GaNbCN (P-6m2)

This crystal was built from ScNbN2 (P63/mmc; itself a constructed crystal) by making a 2 + 2 superlattice of N and C (0001) planes (on the ordered crystal's own axes), then replacing Sc by Ga.

r2SCAN: meta-GGA DFT (VASP), gave the structure
RPA@r2SCAN: random-phase approximation (VASP), at the r2SCAN geometry
PET-MAD-S 1.6: machine-learned potential, relaxed for itself

Computing times, on virtual CPUs of a shared Intel Xeon server
Method | k-points | One run
r2SCAN (VASP) | 13×13×3 | 2.9 min on 1 CPU
TPSS (VASP) | 13×13×3 | 4.2 min on 1 CPU
RPA@r2SCAN (VASP) | n/a | 51 min on 16 CPUs
PET-MAD-S 1.6 | n/a | under 1 s on 1 CPU
One run is the wall time to compute the 8-atom cell from scratch, at fixed geometry with those k-points, plus any analysis of its bands, orbitals and charges, which differs between methods. The RPA's time for a cell covers about twenty starts of its program, on the primitive cell and several k-meshes, which count as one run.

A machine-learned potential finds that this structure, once disturbed, distorts and gains at least 169 meV per atom. The formation energy's elemental references include diamond-cubic C. The RPA's numerical error is about 5 meV per atom in a crystal with a clear gap and 15 in one without, or at times three times that, so it doesn't resolve smaller differences. The density of states is a broadened average over interpolated bands, and can be 20% or more from the value at the Fermi level itself.

data_GaNbCN
_symmetry_space_group_name_H-M 'P-6m2'
_symmetry_Int_Tables_number 187
_cell_length_a 3.057
_cell_length_b 3.057
_cell_length_c 10.46
_cell_angle_alpha 90
_cell_angle_beta 90
_cell_angle_gamma 120
loop_
_atom_site_label
_atom_site_fract_x
_atom_site_fract_y
_atom_site_fract_z
C1 0.3333 0.6667 0.3695
N1 0.6667 0.3333 0.1244
Ga1 0 0 0.2614
Nb1 0.3333 0.6667 0
Nb2 0.6667 0.3333 0.5

Property | r2SCAN | RPA@r2SCAN | PET-MAD-S 1.6
Formation energy (eV/atom) | −0.177 | −0.109 | −0.272
Volume per atom (Å³) | 10.58 | n/a | 10.47
Density of states at E_F (states/eV per atom) | 0.52 | n/a | n/a

It has no band gap in r2SCAN, and the states at the Fermi level are mainly Nb d.

At 0 K, PET-MAD-S 1.6 finds it unstable against strain.